Relaxed structures from a DFT study of P at the Σ3 (112)[1-10] symmetric tilt grain boundary in fcc Rh

They can include metastable forms and reference structures, such as a clean host or a free molecule. Learned potentials proposed many of the starting structures, and made any amorphous part.

A periodic cell (1 P and 127 Rh atoms), relaxed in r2SCAN with the first 24 atoms held:
128
Lattice="5.3749 6.5829 0 -5.3749 6.5829 0 0 0 25.2378" pbc="T T T"
Rh 0.672 1.58 0.533
Rh -2.016 8.163 0.533
Rh 0.672 8.163 0.533
Rh 3.359 8.163 0.533
Rh -3.359 6.036 1.347
Rh -0.672 6.036 1.347
Rh 2.016 6.036 1.347
Rh 4.703 6.036 1.347
Rh -2.016 3.812 1.971
Rh 0.672 3.812 1.971
Rh -2.016 10.395 1.971
Rh 0.672 10.395 1.971
Rh -4.703 7.104 23.267
Rh -2.016 7.104 23.267
Rh 0.672 7.104 23.267
Rh 3.359 7.104 23.267
Rh -0.672 2.744 23.891
Rh 2.016 2.744 23.891
Rh -0.672 9.327 23.891
Rh 2.016 9.327 23.891
Rh -2.016 4.871 24.705
Rh 0.672 4.871 24.705
Rh 3.359 4.871 24.705
Rh 0.672 11.454 24.705
Rh -0.668 1.647 2.822
Rh -3.359 8.23 2.813
Rh -0.672 8.231 2.813
Rh 2.012 8.23 2.822
Rh -4.702 6.026 3.643
Rh -2.016 6.029 3.647
Rh 0.67 6.027 3.643
Rh 3.359 6.03 3.648
Rh -0.675 3.842 4.327
Rh 2.015 3.839 4.333
Rh -0.674 10.422 4.334
Rh 2.017 10.425 4.327
Rh 0.673 1.653 5.148
Rh -2.017 8.236 5.148
Rh 0.669 8.236 5.148
Rh 3.358 8.244 5.151
Rh 2.011 6.048 5.953
Rh 4.705 6.048 5.953
Rh -3.354 6.051 5.957
Rh -0.68 6.051 5.957
Rh -2.015 3.848 6.665
Rh 0.663 3.846 6.655
Rh -2.015 10.428 6.66
Rh 0.681 10.428 6.655
Rh -0.674 1.659 7.469
Rh -3.36 8.244 7.481
Rh -0.673 8.245 7.48
Rh 2.014 8.242 7.47
Rh -4.705 6.055 8.27
Rh -2.016 6.121 8.329
Rh 0.673 6.055 8.27
Rh 3.359 6.054 8.291
Rh -0.677 3.866 8.969
Rh 2.007 3.861 8.952
Rh -0.666 10.442 8.952
Rh 2.018 10.449 8.969
Rh 0.694 1.656 9.791
Rh 0.646 8.239 9.79
Rh 3.357 8.23 9.807
P -2.018 7.985 10.136
Rh -3.375 6.054 10.647
Rh -0.658 6.052 10.644
Rh 2.017 6.06 10.654
Rh 4.698 6.061 10.655
Rh -2.016 10.364 11.177
Rh -2.017 3.828 11.261
Rh 0.678 3.826 11.259
Rh 0.662 10.409 11.259
Rh -0.672 1.71 12.089
Rh -3.377 8.317 12.103
Rh -0.658 8.314 12.102
Rh 2.011 8.293 12.088
Rh 2.027 4.953 13.141
Rh -0.689 11.536 13.14
Rh -3.362 4.965 13.151
Rh -0.674 4.967 13.15
Rh 3.358 7.089 13.946
Rh -4.711 7.089 13.956
Rh -2.017 7.099 13.961
Rh 0.677 7.089 13.957
Rh -0.673 2.737 14.593
Rh 2.013 2.733 14.606
Rh -0.673 9.315 14.607
Rh 2.013 9.319 14.593
Rh -2.017 4.906 15.432
Rh 0.67 4.905 15.432
Rh 3.357 4.905 15.429
Rh 0.669 11.488 15.431
Rh -3.363 7.115 16.257
Rh -0.672 7.115 16.257
Rh 2.016 7.114 16.253
Rh 4.7 7.115 16.254
Rh -2.017 2.722 16.956
Rh 0.67 2.722 16.956
Rh -2.018 9.303 16.964
Rh 0.671 9.305 16.955
Rh -3.362 4.914 17.765
Rh -0.672 4.914 17.765
Rh 2.015 4.914 17.767
Rh -0.674 11.497 17.766
Rh -4.704 7.107 18.567
Rh -2.016 7.107 18.568
Rh 0.673 7.108 18.567
Rh 3.359 7.107 18.568
Rh -0.674 2.729 19.286
Rh 2.014 2.729 19.286
Rh -0.673 9.312 19.286
Rh 2.015 9.312 19.286
Rh -2.016 4.923 20.087
Rh 0.671 4.923 20.088
Rh 3.359 4.923 20.088
Rh 0.671 11.506 20.088
Rh -3.36 7.114 20.899
Rh -0.672 7.114 20.899
Rh 2.015 7.114 20.899
Rh 4.703 7.114 20.899
Rh -2.016 2.721 21.595
Rh 0.671 2.72 21.595
Rh -2.016 9.303 21.595
Rh 0.672 9.303 21.595
Rh -3.36 4.932 22.422
Rh -0.672 4.932 22.422
Rh 2.016 4.932 22.422
Rh -0.672 11.515 22.422

A slab (1 P and 128 Rh atoms), relaxed in r2SCAN with the first 24 atoms held:
129
Lattice="5.3749 6.5829 0 -5.3749 6.5829 0 0 0 36.99" pbc="T T F"
Rh -4.706 7.118 16.522
Rh -2.018 7.118 16.522
Rh 0.669 7.118 16.522
Rh 3.356 7.118 16.522
Rh -0.675 2.756 17.149
Rh 2.013 2.756 17.149
Rh -0.675 9.339 17.149
Rh 2.013 9.339 17.149
Rh -2.019 4.884 17.958
Rh 0.669 4.884 17.958
Rh 3.357 4.884 17.958
Rh 0.669 11.467 17.958
Rh 0.669 1.593 19.028
Rh -2.018 8.175 19.028
Rh 0.669 8.175 19.028
Rh 3.356 8.175 19.028
Rh -3.362 6.047 19.837
Rh -0.675 6.047 19.837
Rh 2.013 6.048 19.837
Rh 4.7 6.047 19.837
Rh -2.019 3.826 20.464
Rh 0.669 3.826 20.464
Rh -2.018 10.409 20.464
Rh 0.669 10.409 20.464
P 0.669 2.974 6.097
Rh -0.681 4.923 6.441
Rh 2.018 4.923 6.441
Rh -3.363 5.005 6.487
Rh -0.675 11.588 6.488
Rh -4.707 7.196 7.051
Rh -1.993 7.122 7.202
Rh 0.667 7.117 7.194
Rh 3.328 7.122 7.201
Rh -0.726 2.72 7.899
Rh 2.062 2.72 7.9
Rh -0.663 9.309 7.869
Rh 1.997 9.31 7.87
Rh -2.019 4.934 8.703
Rh 0.669 4.938 8.723
Rh 3.356 4.935 8.703
Rh 0.668 11.539 8.695
Rh -3.368 7.162 9.48
Rh -0.681 7.157 9.496
Rh 2.015 7.157 9.495
Rh 4.703 7.163 9.48
Rh 0.669 2.753 10.25
Rh 0.668 9.337 10.229
Rh -2.037 2.762 10.254
Rh -2.001 9.345 10.255
Rh -3.366 4.94 11.011
Rh -0.677 4.938 11.008
Rh 2.014 4.939 11.008
Rh -0.671 11.524 11.011
Rh -4.706 7.131 11.794
Rh -2.02 7.129 11.803
Rh 0.668 7.134 11.8
Rh 3.357 7.129 11.802
Rh -0.679 2.755 12.549
Rh 2.018 2.755 12.549
Rh -0.666 9.337 12.56
Rh 2.004 9.336 12.561
Rh -2.018 4.951 13.347
Rh 0.669 4.952 13.346
Rh 3.356 4.951 13.347
Rh 0.669 11.538 13.345
Rh -3.363 7.139 14.145
Rh -0.677 7.136 14.144
Rh 2.015 7.137 14.143
Rh 4.701 7.138 14.145
Rh -2.017 2.741 14.853
Rh 0.669 2.74 14.851
Rh -2.02 9.324 14.853
Rh 0.669 9.321 14.853
Rh -3.363 4.952 15.678
Rh -0.675 4.951 15.677
Rh 2.013 4.951 15.677
Rh -0.673 11.534 15.678
Rh -0.675 1.659 21.307
Rh -3.362 8.242 21.307
Rh -0.675 8.242 21.307
Rh 2.013 8.242 21.308
Rh -4.706 6.032 22.137
Rh -2.018 6.033 22.137
Rh 0.669 6.033 22.137
Rh 3.356 6.033 22.137
Rh -0.675 3.848 22.837
Rh 2.013 3.848 22.837
Rh -0.675 10.431 22.837
Rh 2.013 10.431 22.837
Rh 0.669 1.661 23.637
Rh -2.019 8.244 23.637
Rh 0.669 8.244 23.638
Rh 3.356 8.244 23.637
Rh -3.362 6.048 24.442
Rh -0.674 6.048 24.442
Rh 2.013 6.048 24.442
Rh 4.7 6.048 24.442
Rh -2.019 3.842 25.177
Rh 0.669 3.842 25.177
Rh -2.019 10.425 25.177
Rh 0.669 10.425 25.177
Rh -0.675 1.65 25.973
Rh -3.362 8.233 25.973
Rh -0.675 8.233 25.973
Rh 2.013 8.233 25.973
Rh -4.706 6.052 26.765
Rh -2.019 6.052 26.765
Rh 0.669 6.052 26.765
Rh 3.356 6.052 26.765
Rh -0.676 3.87 27.476
Rh 2.011 3.871 27.476
Rh -0.676 10.453 27.476
Rh 2.011 10.453 27.476
Rh 0.668 1.647 28.271
Rh -2.019 8.23 28.271
Rh 0.668 8.23 28.271
Rh 3.356 8.23 28.271
Rh -3.363 6.026 29.124
Rh -0.676 6.026 29.124
Rh 2.012 6.026 29.124
Rh 4.699 6.026 29.124
Rh -2.02 3.852 29.769
Rh 0.667 3.852 29.769
Rh -2.021 10.435 29.769
Rh 0.667 10.435 29.769
Rh -0.675 1.711 30.488
Rh -3.363 8.293 30.488
Rh -0.675 8.293 30.488
Rh 2.012 8.293 30.488

A slab (1 P and 127 Rh atoms), relaxed in r2SCAN with the first 24 atoms held:
128
Lattice="5.3749 6.5829 0 -5.3749 6.5829 0 0 0 36.99" pbc="T T F"
Rh -4.706 7.118 16.522
Rh -2.018 7.118 16.522
Rh 0.669 7.118 16.522
Rh 3.356 7.118 16.522
Rh -0.675 2.756 17.149
Rh 2.013 2.756 17.149
Rh -0.675 9.339 17.149
Rh 2.013 9.339 17.149
Rh -2.019 4.884 17.958
Rh 0.669 4.884 17.958
Rh 3.357 4.884 17.958
Rh 0.669 11.467 17.958
Rh 0.669 1.593 19.028
Rh -2.018 8.175 19.028
Rh 0.669 8.175 19.028
Rh 3.356 8.175 19.028
Rh -3.362 6.047 19.837
Rh -0.675 6.047 19.837
Rh 2.013 6.048 19.837
Rh 4.7 6.047 19.837
Rh -2.019 3.826 20.464
Rh 0.669 3.826 20.464
Rh -2.018 10.409 20.464
Rh 0.669 10.409 20.464
Rh -3.363 5.005 6.497
Rh -0.675 5.005 6.497
Rh 2.012 5.005 6.497
Rh -0.675 11.588 6.497
Rh -4.708 7.147 7.216
Rh -2.021 7.147 7.216
Rh 0.667 7.147 7.216
Rh 3.354 7.146 7.216
Rh -0.676 2.738 7.861
Rh 2.012 2.738 7.861
Rh -0.676 9.32 7.861
Rh 2.012 9.32 7.861
Rh -2.019 4.942 8.714
Rh 0.668 4.942 8.714
Rh 3.356 4.942 8.714
Rh 0.668 11.525 8.714
Rh -3.363 7.165 9.509
Rh -0.676 7.165 9.509
Rh 2.011 7.165 9.509
Rh 4.699 7.165 9.509
Rh -2.019 2.763 10.22
Rh 0.669 2.763 10.22
Rh -2.019 9.346 10.22
Rh 0.669 9.346 10.22
Rh -3.362 4.944 11.012
Rh -0.674 4.944 11.012
Rh 2.013 4.944 11.012
Rh -0.674 11.527 11.012
Rh -4.706 7.136 11.808
Rh -2.019 7.136 11.808
Rh 0.669 7.136 11.808
Rh 3.356 7.136 11.808
Rh -0.674 2.759 12.543
Rh 2.013 2.759 12.543
Rh -0.674 9.342 12.543
Rh 2.013 9.341 12.543
Rh -2.019 4.954 13.348
Rh 0.669 4.954 13.348
Rh 3.356 4.954 13.348
Rh 0.669 11.537 13.348
Rh -3.362 7.141 14.149
Rh -0.675 7.141 14.149
Rh 2.013 7.141 14.149
Rh 4.7 7.141 14.149
Rh -2.018 2.743 14.849
Rh 0.669 2.743 14.849
Rh -2.018 9.326 14.849
Rh 0.669 9.326 14.849
Rh -3.362 4.951 15.679
Rh -0.675 4.951 15.678
Rh 2.013 4.951 15.679
Rh -0.675 11.534 15.678
Rh -0.674 1.659 21.314
Rh -3.363 8.24 21.305
Rh -0.675 8.241 21.307
Rh 2.014 8.241 21.306
Rh -4.706 6.031 22.138
Rh -2.017 6.032 22.138
Rh 0.668 6.032 22.138
Rh 3.356 6.031 22.138
Rh -0.675 3.848 22.84
Rh 2.014 3.846 22.835
Rh -0.675 10.428 22.835
Rh 2.012 10.429 22.836
Rh 0.669 1.659 23.636
Rh -2.017 8.241 23.638
Rh 0.667 8.242 23.637
Rh 3.355 8.241 23.636
Rh -3.36 6.04 24.444
Rh 2.01 6.041 24.444
Rh 4.7 6.047 24.447
Rh -0.675 6.047 24.452
Rh -2.018 3.843 25.183
Rh 0.668 3.843 25.183
Rh -2.019 10.422 25.178
Rh 0.67 10.422 25.179
Rh -3.381 8.231 25.943
Rh 2.03 8.232 25.943
Rh -0.675 1.655 25.985
Rh -0.675 8.235 25.967
Rh -4.704 6.051 26.764
Rh -2.017 6.053 26.774
Rh 0.665 6.051 26.775
Rh 3.353 6.05 26.764
Rh -0.676 3.871 27.494
Rh 2.014 3.864 27.482
Rh 2.01 10.448 27.483
Rh -0.676 10.451 27.472
Rh 0.682 1.644 28.276
Rh -2.021 8.214 28.273
Rh 0.67 8.215 28.272
Rh 3.341 8.227 28.275
Rh -3.374 6.017 29.112
Rh 2.022 6.016 29.111
Rh 4.699 6.013 29.129
Rh -0.675 6.063 29.203
Rh -2.037 3.851 29.775
Rh 0.686 3.851 29.775
Rh -2.006 10.418 29.787
Rh 0.653 10.418 29.787
P -0.676 8.369 30.212
Rh -0.677 1.717 30.487
Rh -3.398 8.273 30.505
Rh 2.046 8.274 30.505

A slab (127 Rh atoms), relaxed in r2SCAN with the first 24 atoms held:
127
Lattice="5.3749 6.5829 0 -5.3749 6.5829 0 0 0 36.99" pbc="T T F"
Rh -4.706 7.118 16.522
Rh -2.018 7.118 16.522
Rh 0.669 7.118 16.522
Rh 3.357 7.118 16.522
Rh -0.675 2.756 17.149
Rh 2.013 2.756 17.149
Rh -0.675 9.339 17.149
Rh 2.013 9.339 17.149
Rh -2.018 4.884 17.957
Rh 0.669 4.884 17.957
Rh 3.356 4.884 17.957
Rh 0.669 11.467 17.957
Rh 0.669 1.593 19.028
Rh -2.018 8.175 19.028
Rh 0.669 8.175 19.028
Rh 3.357 8.175 19.028
Rh -3.362 6.048 19.837
Rh -0.675 6.048 19.837
Rh 2.013 6.048 19.837
Rh 4.7 6.048 19.837
Rh -2.018 3.826 20.464
Rh 0.669 3.826 20.464
Rh -2.018 10.409 20.464
Rh 0.669 10.409 20.464
Rh -3.363 5.001 6.496
Rh -0.676 5.001 6.496
Rh 2.012 5.001 6.496
Rh -0.676 11.584 6.496
Rh -4.708 7.143 7.215
Rh -2.021 7.143 7.215
Rh 0.667 7.143 7.215
Rh 3.354 7.143 7.215
Rh -0.676 2.734 7.86
Rh 2.011 2.734 7.86
Rh -0.676 9.317 7.86
Rh 2.011 9.317 7.86
Rh -2.019 4.939 8.713
Rh 0.668 4.939 8.713
Rh 3.355 4.939 8.713
Rh 0.668 11.521 8.713
Rh -3.364 7.161 9.508
Rh -0.676 7.161 9.508
Rh 2.011 7.161 9.508
Rh 4.699 7.161 9.508
Rh -2.019 2.76 10.22
Rh 0.669 2.76 10.22
Rh -2.019 9.343 10.22
Rh 0.669 9.343 10.22
Rh -3.362 4.941 11.011
Rh -0.675 4.941 11.011
Rh 2.013 4.941 11.011
Rh -0.675 11.524 11.011
Rh -4.706 7.133 11.807
Rh -2.019 7.133 11.807
Rh 0.669 7.133 11.807
Rh 3.356 7.133 11.807
Rh -0.675 2.756 12.542
Rh 2.013 2.756 12.542
Rh -0.675 9.339 12.542
Rh 2.013 9.339 12.542
Rh -2.019 4.952 13.348
Rh 0.669 4.952 13.348
Rh 3.356 4.952 13.347
Rh 0.669 11.535 13.347
Rh -3.362 7.139 14.148
Rh -0.675 7.139 14.148
Rh 2.013 7.139 14.148
Rh 4.7 7.139 14.149
Rh -2.018 2.741 14.848
Rh 0.669 2.741 14.848
Rh -2.018 9.324 14.848
Rh 0.669 9.324 14.848
Rh -3.362 4.95 15.678
Rh -0.675 4.951 15.678
Rh 2.013 4.95 15.678
Rh -0.675 11.533 15.678
Rh -0.675 1.66 21.317
Rh -3.363 8.241 21.309
Rh -0.675 8.242 21.308
Rh 2.013 8.241 21.309
Rh -4.708 6.034 22.136
Rh -2.018 6.033 22.136
Rh 0.669 6.033 22.136
Rh 3.358 6.034 22.137
Rh -0.675 3.847 22.835
Rh 2.014 3.849 22.836
Rh -0.675 10.428 22.835
Rh 2.012 10.432 22.836
Rh 0.677 1.662 23.647
Rh -2.014 8.242 23.641
Rh 0.664 8.242 23.641
Rh 3.348 8.244 23.647
Rh -3.362 6.044 24.441
Rh -0.675 6.049 24.444
Rh 2.012 6.045 24.441
Rh 4.7 6.049 24.442
Rh -2.022 3.843 25.177
Rh 0.672 3.844 25.177
Rh -2.017 10.423 25.178
Rh 0.667 10.423 25.178
Rh -0.675 1.666 25.987
Rh -3.363 8.232 25.968
Rh -0.675 8.235 25.989
Rh 2.013 8.232 25.968
Rh -4.711 6.054 26.756
Rh -2.022 6.059 26.758
Rh 0.672 6.058 26.759
Rh 3.361 6.053 26.756
Rh -0.676 3.872 27.469
Rh 2.021 3.867 27.477
Rh -0.676 10.435 27.494
Rh 2.002 10.45 27.477
Rh 0.682 1.654 28.263
Rh -1.993 8.222 28.326
Rh 0.642 8.222 28.326
Rh 3.342 8.237 28.263
Rh -3.358 6.04 29.108
Rh -0.677 6.024 29.06
Rh 2.006 6.04 29.107
Rh 4.699 6.018 29.125
Rh -2.027 10.431 29.748
Rh 0.676 10.433 29.748
Rh -2.025 3.872 29.759
Rh 0.671 3.873 29.759
Rh -0.676 1.736 30.476
Rh -3.441 8.295 30.477
Rh 2.088 8.294 30.478

A slab (1 P and 128 Rh atoms), relaxed in r2SCAN with the first 24 atoms held:
129
Lattice="5.3749 6.5829 0 -5.3749 6.5829 0 0 0 36.99" pbc="T T F"
Rh -4.706 7.118 16.522
Rh -2.018 7.118 16.522
Rh 0.669 7.118 16.522
Rh 3.356 7.118 16.522
Rh -0.675 2.756 17.149
Rh 2.013 2.756 17.149
Rh -0.675 9.339 17.149
Rh 2.013 9.339 17.149
Rh -2.019 4.884 17.958
Rh 0.669 4.884 17.958
Rh 3.357 4.884 17.958
Rh 0.669 11.467 17.958
Rh 0.669 1.593 19.028
Rh -2.018 8.175 19.028
Rh 0.669 8.175 19.028
Rh 3.356 8.175 19.028
Rh -3.362 6.047 19.837
Rh -0.675 6.047 19.837
Rh 2.013 6.048 19.837
Rh 4.7 6.047 19.837
Rh -2.019 3.826 20.464
Rh 0.669 3.826 20.464
Rh -2.018 10.409 20.464
Rh 0.669 10.409 20.464
P 0.671 6.091 5.238
Rh -0.787 4.899 6.404
Rh 2.124 4.896 6.405
Rh -3.387 5.011 6.488
Rh -0.651 11.594 6.487
Rh -4.708 7.149 7.213
Rh -2.046 7.153 7.219
Rh 0.668 7.224 7.154
Rh 3.381 7.154 7.219
Rh -0.659 2.74 7.883
Rh 1.994 2.74 7.882
Rh -0.688 9.332 7.86
Rh 2.023 9.333 7.86
Rh 0.668 4.927 8.704
Rh -2.005 4.954 8.719
Rh 3.342 4.954 8.719
Rh 0.668 11.528 8.715
Rh -3.354 7.157 9.508
Rh -0.671 7.154 9.489
Rh 2.007 7.154 9.489
Rh 4.689 7.158 9.508
Rh -2.022 2.765 10.218
Rh 0.668 2.754 10.23
Rh -2.016 9.347 10.217
Rh 0.669 9.341 10.214
Rh -3.369 4.941 11.021
Rh -0.677 4.947 11.01
Rh 2.014 4.947 11.009
Rh -0.669 11.524 11.021
Rh -4.706 7.137 11.802
Rh -2.022 7.137 11.813
Rh 0.669 7.134 11.801
Rh 3.359 7.137 11.814
Rh -0.675 2.758 12.543
Rh 2.013 2.759 12.543
Rh -0.674 9.337 12.541
Rh 2.013 9.337 12.541
Rh -2.014 4.951 13.344
Rh 0.668 4.953 13.346
Rh 3.351 4.951 13.345
Rh 0.668 11.536 13.344
Rh -3.36 7.141 14.148
Rh -0.672 7.138 14.148
Rh 2.01 7.138 14.148
Rh 4.698 7.14 14.148
Rh -2.02 2.742 14.849
Rh -2.017 9.325 14.849
Rh 0.669 2.742 14.851
Rh 0.669 9.325 14.85
Rh -0.676 4.95 15.678
Rh 2.013 4.95 15.678
Rh -3.363 4.952 15.675
Rh -0.673 11.535 15.676
Rh -0.675 1.659 21.308
Rh -3.362 8.242 21.308
Rh -0.675 8.242 21.308
Rh 2.013 8.242 21.308
Rh -4.706 6.033 22.138
Rh -2.019 6.033 22.138
Rh 0.669 6.033 22.138
Rh 3.356 6.033 22.138
Rh -0.675 3.848 22.838
Rh 2.012 3.848 22.838
Rh -0.675 10.431 22.838
Rh 2.013 10.431 22.838
Rh 0.669 1.661 23.639
Rh -2.019 8.244 23.639
Rh 0.669 8.244 23.639
Rh 3.356 8.244 23.639
Rh -3.362 6.048 24.445
Rh -0.675 6.048 24.445
Rh 2.013 6.048 24.445
Rh 4.7 6.048 24.444
Rh -2.019 3.843 25.18
Rh 0.669 3.843 25.18
Rh -2.019 10.426 25.18
Rh 0.669 10.426 25.18
Rh -0.675 1.651 25.976
Rh -3.362 8.233 25.976
Rh -0.675 8.233 25.976
Rh 2.013 8.233 25.976
Rh -4.706 6.052 26.768
Rh -2.019 6.052 26.768
Rh 0.669 6.052 26.768
Rh 3.356 6.052 26.768
Rh -0.676 3.871 27.479
Rh 2.011 3.871 27.479
Rh -0.676 10.454 27.479
Rh 2.011 10.454 27.479
Rh 0.668 1.648 28.274
Rh -2.019 8.231 28.274
Rh 0.668 8.231 28.274
Rh 3.356 8.231 28.274
Rh -3.363 6.027 29.128
Rh -0.676 6.027 29.128
Rh 2.012 6.027 29.128
Rh 4.699 6.027 29.128
Rh -2.021 3.853 29.773
Rh 0.667 3.853 29.772
Rh -2.021 10.436 29.773
Rh 0.667 10.436 29.773
Rh -0.675 1.711 30.491
Rh -3.363 8.294 30.491
Rh -0.676 8.294 30.491
Rh 2.012 8.294 30.491

A slab (1 P and 128 Rh atoms), relaxed in r2SCAN with the first 24 atoms held:
129
Lattice="5.3749 6.5829 0 -5.3749 6.5829 0 0 0 36.99" pbc="T T F"
Rh -4.706 7.118 16.522
Rh -2.018 7.118 16.522
Rh 0.669 7.118 16.522
Rh 3.356 7.118 16.522
Rh -0.675 2.756 17.149
Rh 2.013 2.756 17.149
Rh -0.675 9.339 17.149
Rh 2.013 9.339 17.149
Rh -2.019 4.884 17.958
Rh 0.669 4.884 17.958
Rh 3.357 4.884 17.958
Rh 0.669 11.467 17.958
Rh 0.669 1.593 19.028
Rh -2.018 8.175 19.028
Rh 0.669 8.175 19.028
Rh 3.356 8.175 19.028
Rh -3.362 6.047 19.837
Rh -0.675 6.047 19.837
Rh 2.013 6.048 19.837
Rh 4.7 6.047 19.837
Rh -2.019 3.826 20.464
Rh 0.669 3.826 20.464
Rh -2.018 10.409 20.464
Rh 0.669 10.409 20.464
Rh -3.363 5.002 6.496
Rh -0.675 5.003 6.496
Rh 2.012 5.003 6.496
Rh -0.675 11.585 6.496
Rh -4.708 7.144 7.215
Rh -2.02 7.144 7.215
Rh 0.667 7.144 7.215
Rh 3.354 7.144 7.215
Rh -0.676 2.735 7.86
Rh 2.012 2.735 7.86
Rh -0.676 9.318 7.86
Rh 2.012 9.318 7.86
Rh -2.019 4.94 8.713
Rh 0.668 4.939 8.713
Rh 3.356 4.94 8.713
Rh 0.668 11.522 8.713
Rh -3.363 7.162 9.509
Rh -0.676 7.162 9.509
Rh 2.011 7.163 9.509
Rh 4.699 7.162 9.509
Rh -2.018 2.761 10.22
Rh 0.669 2.761 10.22
Rh -2.019 9.344 10.22
Rh 0.669 9.344 10.22
Rh -3.362 4.942 11.011
Rh -0.674 4.942 11.012
Rh 2.013 4.942 11.012
Rh -0.674 11.525 11.011
Rh -4.706 7.134 11.808
Rh -2.019 7.134 11.808
Rh 0.669 7.134 11.808
Rh 3.356 7.134 11.808
Rh -0.674 2.757 12.543
Rh 2.013 2.757 12.543
Rh -0.674 9.34 12.543
Rh 2.013 9.34 12.543
Rh -2.018 4.953 13.348
Rh 0.669 4.953 13.348
Rh 3.356 4.953 13.348
Rh 0.669 11.536 13.348
Rh -3.362 7.14 14.148
Rh -0.675 7.14 14.149
Rh 2.013 7.14 14.149
Rh 4.7 7.14 14.148
Rh -2.018 2.742 14.848
Rh 0.669 2.741 14.849
Rh -2.018 9.325 14.848
Rh 0.669 9.325 14.849
Rh -3.362 4.951 15.678
Rh -0.675 4.951 15.679
Rh 2.013 4.951 15.679
Rh -0.675 11.534 15.678
Rh -0.674 1.659 21.308
Rh -3.363 8.242 21.308
Rh -0.675 8.242 21.309
Rh 2.013 8.242 21.309
Rh -4.706 6.028 22.133
Rh -2.017 6.031 22.134
Rh 0.669 6.03 22.136
Rh 3.354 6.031 22.134
Rh -0.674 3.846 22.842
Rh 2.012 3.846 22.842
Rh -0.677 10.427 22.843
Rh 2.015 10.427 22.843
Rh 0.669 1.663 23.642
Rh -2.019 8.241 23.64
Rh 0.669 8.242 23.641
Rh 3.356 8.241 23.64
Rh -3.371 6.043 24.426
Rh -0.679 6.044 24.438
Rh 2.017 6.045 24.438
Rh 4.709 6.044 24.427
Rh -2.018 3.835 25.185
Rh 0.668 3.838 25.193
Rh -2.02 10.418 25.185
Rh 0.668 10.423 25.187
Rh -0.671 1.648 25.976
Rh -3.366 8.23 25.976
Rh -0.677 8.227 25.979
Rh 2.014 8.228 25.98
Rh 0.668 6.043 26.738
Rh -2.037 6.051 26.734
Rh 3.374 6.051 26.733
Rh -4.707 6.044 26.759
Rh -0.672 3.87 27.507
Rh 2.006 3.869 27.507
Rh -0.681 10.446 27.492
Rh 2.015 10.447 27.493
Rh 0.668 1.663 28.293
Rh -2.019 8.223 28.284
Rh 0.668 8.227 28.265
Rh 3.356 8.224 28.284
Rh -3.378 6.016 29.119
Rh -0.726 6.009 29.09
Rh 2.061 6.009 29.088
Rh 4.712 6.016 29.119
Rh -2.046 3.829 29.786
Rh -1.994 10.411 29.786
Rh 0.667 10.406 29.794
Rh 0.668 3.901 29.934
Rh -0.676 1.71 30.5
Rh -0.681 8.212 30.547
Rh 2.017 8.212 30.547
Rh -3.363 8.294 30.501
P 0.669 6.265 30.891
